Relaxed surfaces of CaSn2O3 (Pnma)

Miller indices refer to the conventional cell with roughly a = 5.8 Å, b = 13.8 Å, c = 5.4 Å. A slab's termination, or an adsorbate's site, needn't be the most stable one. Unless it was free, the lattice is the bulk crystal's, which may come from another functional.

A (010) slab (8 Ca, 24 O and 16 Sn atoms), relaxed in r2SCAN+rVV10 with the first 24 atoms held:
48
Lattice="5.387 0 0 0 5.7217 0 0 0 40.035" pbc="T T F"
Sn 2.711 1.523 14.481
Sn 5.37 4.383 14.481
O 1.183 2.819 15.038
O 1.511 5.679 15.038
Ca 0.198 1.298 16.532
O 3.336 1.817 16.532
Ca 2.495 4.159 16.532
O 4.744 4.678 16.532
O 1.183 2.819 18.026
O 1.511 5.679 18.026
Sn 2.711 1.523 18.582
Sn 5.37 4.383 18.582
Sn 0.017 1.338 21.453
Sn 2.676 4.199 21.453
O 3.876 0.042 22.009
O 4.204 2.903 22.009
O 0.643 1.044 23.503
Ca 2.892 1.562 23.503
O 2.051 3.905 23.503
Ca 5.189 4.423 23.503
O 3.876 0.042 24.997
O 4.204 2.903 24.997
Sn 0.017 1.338 25.554
Sn 2.676 4.199 25.554
Sn 0.038 1.338 7.515
Sn 2.656 4.199 7.515
O 3.882 0.039 8.041
O 4.199 2.9 8.041
Ca 2.899 1.555 9.549
Ca 5.182 4.415 9.549
O 0.646 1.038 9.563
O 2.047 3.899 9.563
O 3.876 0.034 11.045
O 4.205 2.895 11.045
Sn 0.016 1.33 11.61
Sn 2.678 4.191 11.61
Sn 2.709 1.531 28.425
Sn 5.371 4.392 28.425
O 1.182 2.827 28.99
O 1.511 5.687 28.99
Ca 0.205 1.306 30.486
O 3.34 1.823 30.472
Ca 2.488 4.167 30.486
O 4.741 4.684 30.472
O 1.188 2.822 31.994
O 1.505 5.683 31.994
Sn 2.731 1.523 32.52
Sn 5.349 4.384 32.52
